Relaxed structures: MoSTe on antimonene

In the stack, the two sheets are strained by up to about 3% to share a cell.

The stack (Mo13S13Sb18Te13), relaxed in r2SCAN+rVV10:
57
Lattice="12.1531 0 0 -6.0765 10.5249 0 0 0 22.9292" pbc="T T F"
Sb 8.099 0.001 6.996
Sb -2.027 3.51 6.996
Sb 2.028 3.51 6.996
Sb 6.076 3.509 6.995
Sb 0.001 7.017 6.997
Sb 4.052 7.016 6.996
Sb 8.102 7.014 6.995
Sb -2.025 10.523 6.997
Sb 6.076 10.524 6.997
Sb 0.001 2.342 8.629
Sb 4.055 2.337 8.635
Sb 8.099 2.342 8.637
Sb -2.024 5.849 8.637
Sb 2.028 5.85 8.637
Sb 6.076 5.846 8.638
Sb -4.051 9.35 8.633
Sb 0 9.354 8.639
Sb 4.046 9.355 8.634
Te 5.451 0.442 12.572
Te 8.727 1.245 12.576
Te -0.159 2.056 12.586
Te 3.109 2.871 12.578
Te 6.386 3.678 12.571
Te -2.495 4.484 12.574
Te 0.773 5.295 12.575
Te 4.049 6.108 12.571
Te 7.324 6.919 12.573
Te -1.56 7.728 12.571
Te 1.714 8.535 12.57
Te 4.99 9.346 12.58
Te -3.896 10.161 12.581
Mo 0.311 0.17 14.467
Mo 3.583 0.981 14.462
Mo 6.854 1.789 14.459
Mo 10.125 2.598 14.463
Mo 1.244 3.409 14.464
Mo 4.517 4.219 14.459
Mo 7.789 5.027 14.458
Mo -1.093 5.837 14.459
Mo 2.179 6.647 14.458
Mo 5.453 7.456 14.46
Mo -3.428 8.267 14.46
Mo -0.157 9.076 14.458
Mo 3.115 9.884 14.461
S 5.452 0.44 15.924
S 8.723 1.249 15.924
S -0.158 2.059 15.926
S 3.115 2.869 15.925
S 6.387 3.678 15.923
S -2.495 4.488 15.923
S 0.778 5.3 15.923
S 4.049 6.109 15.923
S 7.322 6.917 15.923
S -1.559 7.726 15.923
S 1.712 8.534 15.922
S 4.983 9.344 15.925
S -3.896 10.155 15.925
